Relaxed surfaces of HfSiO4 (I41/a)

Miller indices refer to the conventional cell with roughly a = 4.7 Å, c = 10.4 Å. A slab's termination, or an adsorbate's site, needn't be the most stable one. Unless it was free, the lattice is the bulk crystal's, which may come from another functional.

A (001) slab (4 Hf, 16 O and 4 Si atoms), relaxed in r2SCAN:
24
Lattice="4.7165 0 0 0 4.7165 0 0 0 24.4508" pbc="T T F"
O 3.776 0.022 7.466
O 0.941 2.336 7.466
Si 0 1.179 8.171
Hf 2.358 3.537 8.376
O 1.177 0.374 9.05
O 3.539 1.984 9.05
O 1.246 2.778 10.141
O 3.471 4.296 10.141
Hf 2.358 1.179 10.916
Si 0 3.537 10.913
O 0.75 0.056 11.714
O 3.966 2.303 11.714
O 3.109 0.056 12.737
O 1.608 2.303 12.737
Hf 0 1.179 13.535
Si 2.358 3.537 13.538
O 3.604 2.778 14.31
O 1.112 4.296 14.31
O 3.535 0.374 15.401
O 1.181 1.984 15.401
Hf 0 3.537 16.075
Si 2.358 1.179 16.28
O 1.417 0.022 16.985
O 3.299 2.336 16.985

A (233) slab (18 Hf, 72 O and 18 Si atoms), relaxed in r2SCAN with the first 40 atoms held:
108
Lattice="9.1023 0 0 -4.3396 10.4169 0 0 0 26.13" pbc="T T F"
Hf -3.286 9.107 11.075
O -0.3 4.316 11.173
O 3.841 2.389 11.283
Hf 2.487 8.014 11.381
O 2.647 10.255 11.521
O 5.614 4.367 11.65
Si -0.842 6.922 11.688
O 3.318 6.091 11.767
O 0.771 6.66 11.915
Si 4.931 5.829 11.994
O -1.525 8.384 12.031
O 1.442 2.496 12.16
Hf 1.602 4.737 12.3
O 0.248 10.362 12.398
O 4.389 8.435 12.508
Hf 7.375 3.644 12.606
O -1.567 5.884 12.745
Si 4.046 2.551 12.912
O -2.94 10.414 12.874
O 8.206 1.72 12.991
O 5.659 2.29 13.139
Si 0.717 1.459 13.218
O 3.363 4.013 13.256
O 1.99 8.543 13.385
Hf 6.49 0.366 13.524
O 5.136 5.992 13.622
O 0.175 4.065 13.732
Hf -1.179 9.691 13.83
O 3.321 1.514 13.97
O 1.948 6.044 14.099
Si 4.594 8.598 14.136
O -0.348 7.767 14.215
Si 1.265 7.505 14.443
O -2.895 8.336 14.364
O 3.912 10.06 14.48
O 6.878 4.172 14.609
Hf -2.064 6.413 14.749
O 0.922 1.622 14.847
O 0.723 10.111 14.957
Hf 3.709 5.32 15.055
O -1.418 6.887 7.54
O 4.708 7.21 7.651
O 2.074 8.464 7.676
O 5.702 2.142 7.825
Hf 5.782 0.224 8.024
O -0.383 9.445 8.003
O 1.972 0.894 8.3
Si 3.359 7.679 8.339
Hf 0.231 7.173 8.473
O 3.198 3.208 8.647
O 0.339 5.205 8.615
O 2.488 6.274 8.706
Si -1.778 9.912 8.675
O 7.486 0.316 8.919
Hf 6.231 6.478 8.852
O 7.011 4.425 9.144
O -2.772 8.694 9.095
O 0.184 2.728 9.218
Si 3.042 4.761 9.153
O 4.642 5.031 9.276
Si -0.497 4.155 9.51
Hf 5.379 3.032 9.624
O 5.064 0.819 9.794
O 3.709 8.301 9.831
Hf 1.901 2.131 9.989
O -1.045 6.83 10.069
O 0.822 8.709 10.29
Si 7.768 0.838 10.42
O 2.127 4.317 10.416
O -1.463 10.285 10.367
O 0.267 0.539 10.633
O 7.064 2.303 10.704
Si 0.144 10.125 10.818
O 5.673 6.888 10.942
O 3.852 7.54 15.188
Si 0.279 4.302 15.312
O 6.801 1.707 15.426
O 4.496 3.472 15.497
Si 6.097 3.173 15.71
O -1.704 10.11 15.714
O 1.886 4.142 15.763
O -0.399 5.718 15.84
Hf 2.862 1.879 16.141
O 1.468 7.597 16.061
O -0.302 3.192 16.336
O 5.816 6.127 16.299
Hf 8.487 0.978 16.506
Si 0.92 10.272 16.62
O 4.579 1.282 16.912
O 4.883 9.396 16.854
O 3.196 5.733 17.035
Si -2.618 9.666 16.977
O 2.514 10.002 16.986
O 6.379 3.695 17.211
Hf 3.295 7.949 17.278
O -2.065 8.154 17.424
O 1.565 0.802 17.483
Si 2.202 4.515 17.455
O 0.084 9.222 17.515
Hf 0.192 7.254 17.657
O 2.791 3.116 17.83
Si 6.166 6.748 17.791
Hf -1.019 3.787 18.106
O 0.806 4.982 18.127
O 8.163 1.868 18.305
O -1.65 5.964 18.454
O 4.818 7.217 18.479
O 1.842 7.54 18.59

A (103) slab (8 Hf, 32 O and 8 Si atoms), relaxed in r2SCAN:
48
Lattice="4.7165 0 0 -2.3583 8.7915 0 0 0 25.9218" pbc="T T F"
O 0.242 6.287 7.511
O 1.634 0.095 7.616
O 0.601 3.643 7.818
Si -0.663 7.408 8.187
O 4.086 0.895 8.483
Hf 1.122 1.902 8.521
Hf 1.19 5.197 8.916
O 2.761 6.722 8.952
O 2.537 3.588 9.276
O 0.265 7.569 9.692
Si 3.513 0.212 9.801
O 2.277 1.215 10.185
O 0.137 2.515 10.37
O -0.375 5.027 10.371
Si 3.588 3.556 10.499
O 2.37 8.699 10.859
O 1.924 5.583 11.208
Hf -1.231 6.937 11.205
O 2.806 3.09 11.887
Hf 1.206 1.622 11.957
O -0.062 8.577 12.213
Si 1.198 5.087 12.607
O 0.47 3.613 12.736
O -0.054 6.144 12.813
O 2.412 7.449 13.109
O 4.246 1.189 13.186
Si 1.16 8.506 13.315
O 2.42 5.016 13.709
O 1.911 1.711 14.035
Hf 3.511 3.18 13.964
Hf -1.128 6.656 14.717
O 0.435 8.01 14.714
O -0.012 4.894 15.063
Si 1.129 1.245 15.423
O -0.137 2.286 15.552
O -1.984 8.565 15.551
O 2.44 3.587 15.736
Si 1.204 4.589 16.121
O 2.093 6.024 16.229
O 2.18 1.214 16.646
O -0.403 6.871 16.969
Hf 1.168 8.396 17.006
Hf 3.595 2.899 17.401
O 0.63 3.906 17.439
Si 3.021 6.185 17.735
O 4.116 1.158 18.104
O 3.082 4.707 18.306
O 2.116 7.306 18.411

A (112) slab (8 Hf, 32 O and 8 Si atoms), relaxed in r2SCAN:
48
Lattice="6.1936 0 0 0 6.6702 0 0 0 25.8271" pbc="T T F"
O 3.248 0.278 7.553
O 1.21 2.671 7.952
O 3.154 4.38 8.073
O 0.717 5.506 8.277
Si 1.632 4.114 8.548
Hf 1.702 0.803 8.601
Hf 4.484 5.78 8.601
O 5.551 1.071 8.689
Si 4.826 2.303 9.388
O 5.248 3.853 9.428
O 3.25 2.071 9.59
O 2.95 6.166 9.96
O 1.498 3.855 10.275
O 5.495 6.094 10.743
O 1.257 1.155 10.781
O 5.158 2.131 11.133
Hf 6.017 4.229 11.437
Si 6.065 0.746 11.489
Hf 2.765 2.519 11.547
Si 2.874 5.826 11.544
O 3.749 4.428 11.67
O 3.349 0.572 12.284
O 1.42 5.485 12.264
O 1.059 2.817 12.725
O 5.941 0.519 13.102
O 3.651 2.763 13.543
O 5.58 4.52 13.563
O 3.251 5.578 14.157
Hf 4.235 0.816 14.28
Si 0.934 2.589 14.339
Si 4.126 4.18 14.283
Hf 0.982 5.776 14.39
O 1.842 1.204 14.694
O 5.743 2.18 15.047
O 1.504 3.911 15.085
O 5.501 6.15 15.552
O 4.05 3.839 15.868
O 3.749 1.264 16.237
Si 2.173 1.032 16.439
O 1.752 6.153 16.399
O 1.449 2.264 17.139
Hf 5.298 2.532 17.226
Hf 2.515 4.225 17.226
Si 5.368 5.892 17.279
O 0.089 4.5 17.55
O 3.846 5.625 17.754
O 5.789 0.664 17.875
O 3.752 3.057 18.274

A (312) slab (16 Hf, 64 O and 16 Si atoms), relaxed in r2SCAN:
96
Lattice="6.1936 0 0 -0.9899 13.0712 0 0 0 26.4727" pbc="T T F"
O 3.597 5.123 7.596
O 3.307 9.729 7.559
O -0.142 12.036 7.628
Hf 1.437 10.661 7.771
O 0.274 3.791 7.866
Si 4.968 4.328 8.128
O -0.215 9.48 8.075
O 1.597 1.386 8.286
O 2.419 12.263 8.325
O 4.185 2.964 8.647
Si 4.494 9.676 8.673
Si 0.784 0.051 8.792
Hf 2.019 3.146 8.94
Hf 3.157 6.508 9.118
O 5.292 5.634 9.157
O 1.536 7.68 9.196
O 5.493 0.541 9.442
O 4.2 8.245 9.599
O 1.601 5.177 9.7
O 1.88 10.202 9.681
O 4.434 10.867 9.871
Hf 2.788 12.125 10.21
O 0.499 12.455 10.17
Si 1.365 8.814 10.342
Si 0.17 5.534 10.408
Hf 5.045 2.225 10.498
O 1.049 2.174 10.584
O 3.258 3.569 10.762
O 3.375 1.084 11.031
O 3.708 6.103 11.041
O -0.029 9.31 11.059
O 5.875 4.185 11.196
O 0.053 6.814 11.402
O 2.317 8.273 11.586
Hf 4.525 8.092 11.749
Hf -0.321 11.329 11.725
Si 1.955 1.508 11.808
Si 3.226 4.751 11.873
O 1.851 11.102 11.953
O 4.158 12.544 12.069
O 5.554 1.965 12.505
O 1.785 5.228 12.51
O 4.16 10.026 12.525
O 1.482 0.181 12.642
O 1.911 2.712 12.953
O 4.134 4.175 13.108
Hf 1.444 7.217 13.204
Si 2.724 10.515 13.184
Si 5.081 0.582 13.288
Hf 0.168 3.88 13.268
O 3.671 6.923 13.365
O -0.3 8.385 13.52
O 0.129 10.917 13.831
O 3.645 1.071 13.948
O -0.173 5.869 13.963
O 2.252 9.132 13.968
O 2.657 11.624 14.404
O 4.964 13.066 14.519
Si 4.579 6.347 14.599
Hf 3.28 3.005 14.723
Si -0.343 9.589 14.665
Hf 0.942 12.839 14.747
O 5.489 2.824 14.887
O 1.559 4.283 15.07
O 1.93 6.912 15.277
O 1.641 1.787 15.413
O 4.097 4.995 15.432
O 4.431 10.013 15.442
O 4.548 7.528 15.711
O 0.563 8.924 15.889
Hf 2.76 8.873 15.975
Si 0.247 2.284 16.131
Si 1.442 5.563 16.065
O 0.123 11.713 16.303
Hf 4.027 12.043 16.263
O 3.372 0.231 16.602
O 5.925 0.895 16.792
O 0.011 5.92 16.773
O 3.605 2.852 16.873
O 2.313 10.557 17.031
O 0.076 3.417 17.277
O 2.514 5.463 17.316
Hf 4.649 4.589 17.355
Hf -0.407 7.951 17.533
Si 0.827 11.046 17.68
Si 3.311 1.421 17.8
O 3.621 8.133 17.826
O 4.397 11.906 18.148
O 0.015 9.711 18.186
Si 2.838 6.769 18.345
O 1.827 1.617 18.398
O 1.337 7.307 18.607
Hf 0.175 0.437 18.702
O 0.764 12.132 18.845
O 4.498 1.368 18.914
O 4.208 5.974 18.877

A (114) slab (10 Hf, 40 O and 10 Si atoms), relaxed in r2SCAN with the first 24 atoms held:
60
Lattice="6.6702 0 0 3.3351 8.4693 0 0 0 25.4478" pbc="T T F"
Hf 4.169 2.345 11.183
Si 7.504 2.345 11.183
O 1.176 0.746 11.403
O 7.231 5.036 11.36
O 2.229 3.114 11.61
O 3.826 0.317 11.739
O 9.514 7.294 11.653
O 4.442 4.496 11.782
O 6.109 2.575 12.033
O 5.494 6.864 11.989
Hf 2.501 5.266 12.21
Si 5.836 5.266 12.21
Hf 4.169 8.187 13.238
Si 7.504 8.187 13.238
O 3.896 2.409 13.415
O 7.847 6.589 13.458
O 5.564 0.488 13.665
O 6.179 4.667 13.709
O 1.106 1.87 13.837
O 3.826 6.159 13.794
O 2.159 4.238 14.045
O 6.109 8.417 14.088
Si 2.501 2.639 14.265
Hf 5.836 2.639 14.265
O 4.378 1.862 7.305
O 1.468 1.817 7.389
O 6.604 4.142 7.625
Si 2.932 2.234 7.966
O 2.976 3.98 8.04
Hf 6.231 2.269 8.093
Si 4.049 4.742 9.154
Hf 7.424 5.015 9.174
O 5.379 5.789 9.283
O 3.863 7.795 9.26
O 2.929 1.42 9.475
O 4.806 3.363 9.54
O 7.708 7.187 9.536
O 7.352 2.994 9.706
O 5.553 1.066 9.932
O 2.761 5.292 10.014
Hf 5.698 7.943 10.135
Si 9.145 7.926 10.113
Si 4.195 5.527 15.334
Hf 7.643 5.51 15.313
O 3.909 8.162 15.434
O 4.452 3.918 15.515
O 2.654 1.991 15.741
O 5.199 1.621 15.907
O 5.632 6.266 15.912
O 7.076 3.564 15.972
O 2.807 5.659 16.187
O 7.962 7.665 16.165
Si 5.957 0.242 16.294
Hf 5.916 8.439 16.274
O 7.029 1.005 17.408
Hf 3.774 2.715 17.355
Si 7.073 2.75 17.482
O 3.401 0.842 17.823
O 5.627 3.122 18.143
O 1.868 3.168 18.059

A (110) slab (8 Hf, 32 O and 8 Si atoms), relaxed in r2SCAN:
48
Lattice="6.1936 0 0 -2.6018 5.6206 0 0 0 27.358" pbc="T T F"
O 3.74 4.827 7.319
O -0.859 2.846 7.646
O 1.459 1.709 7.966
Hf 3.393 2.8 7.993
O 3.79 0.79 8.106
Si 0.928 0.199 8.261
O 1.876 4.042 9.025
Si 4.413 0.03 9.343
Hf 0.105 2.922 9.295
O -0.703 4.987 9.313
O -0.197 0.676 9.522
O 4.16 2.695 9.875
O 1.866 2.063 10.798
O 3.786 0.158 10.876
Si 3.253 2.831 11.232
Hf 1.557 0.003 11.273
O -0.277 3.586 11.438
O 3.374 4.458 11.525
O 0.149 1.21 12.442
O 3.798 2.084 12.589
Hf 4.634 0.002 12.813
Si 0.232 2.828 12.781
O 1.675 3.532 13.174
O -0.177 5.483 13.165
O -0.628 2.948 14.193
O 3.713 4.899 14.184
Hf 3.356 2.808 14.545
Si -1.038 5.603 14.577
O 4.191 0.726 14.769
O 1.646 1.601 14.916
O 2.013 3.973 15.833
O -0.529 4.845 15.92
Hf 0.239 2.807 16.085
Si 2.135 5.6 16.126
O 4.203 2.652 16.482
O -0.07 0.747 16.56
O 3.829 0.116 17.483
O 1.993 2.135 17.836
Si 3.576 2.78 18.015
O -0.103 3.443 18.045
Hf -0.911 5.509 18.063
O 3.511 4.389 18.333
Si 0.868 2.611 19.097
O 4.199 2.02 19.252
Hf 4.596 0.011 19.365
O 0.337 1.102 19.392
O 0.053 5.585 19.712
O 1.648 3.604 20.039

A (123) slab (12 Hf, 48 O and 12 Si atoms), relaxed in r2SCAN:
72
Lattice="6.1936 0 0 -1.7959 10.3925 0 0 0 25.5678" pbc="T T F"
O 1.739 0.639 6.832
O -1.181 8.831 7.279
O -0.323 3.749 7.532
O 1.396 8.432 7.478
Si 0.266 9.603 7.575
Hf 0.386 1.948 7.691
O 3.542 6.427 7.806
Si 4.5 7.672 8.246
O 5.008 1.374 8.686
O -0.387 6.86 8.809
Hf 1.819 6.961 8.884
O 3.482 3.652 9.026
Hf 5.116 4.845 9.082
O 0.419 10.044 9.146
O 1.17 4.963 9.229
O 1.413 2.227 9.361
O 3.49 8.364 9.364
Si 2.079 3.712 9.793
Si 4.955 1.852 10.247
O 3.341 5.81 10.373
O 5.544 3.372 10.55
O 5.905 0.6 10.833
O 1.529 7.746 10.808
Hf 1.827 0.408 10.874
O 3.552 1.684 11.074
O -0.764 8.814 11.197
O -0.319 5.972 11.325
Hf 3.289 9.035 11.274
O 1.889 3.617 11.446
Si 0.13 7.505 11.668
Si 3.304 5.849 11.98
O 1.509 9.789 12.241
O 3.755 7.405 12.409
Hf 0.166 4.308 12.488
O 4.159 4.581 12.599
O 1.548 1.273 12.79
O 1.86 5.738 12.778
O 5.443 2.429 12.969
Hf 3.242 2.702 13.08
O 4.051 9.998 13.159
O 0.103 7.614 13.327
Si 0.104 1.162 13.587
Si 1.482 9.898 13.9
O 1.519 3.394 14.121
O 3.727 1.039 14.242
Hf 4.517 8.368 14.294
O 2.376 8.589 14.371
O -0.144 5.327 14.494
O 3.697 6.411 14.735
Hf 1.581 6.603 14.694
O 0.083 9.657 14.76
O 4.057 3.639 15.018
O 0.067 1.2 15.195
Si 4.646 5.159 15.321
Si 1.329 3.298 15.775
O 1.995 4.784 16.207
O 4.315 9.039 16.204
O 2.237 2.047 16.338
O 1.193 7.359 16.422
Hf 4.485 2.165 16.486
O -0.074 3.359 16.541
Hf 1.589 0.049 16.684
O 3.794 0.15 16.759
O 4.593 5.637 16.882
Si 3.306 9.731 17.322
O 6.059 0.583 17.762
Hf 3.021 5.062 17.877
O 3.731 3.261 18.035
Si 1.346 7.8 17.993
O 0.216 8.971 18.09
O 2.792 8.572 18.289
O 1.669 6.372 18.736
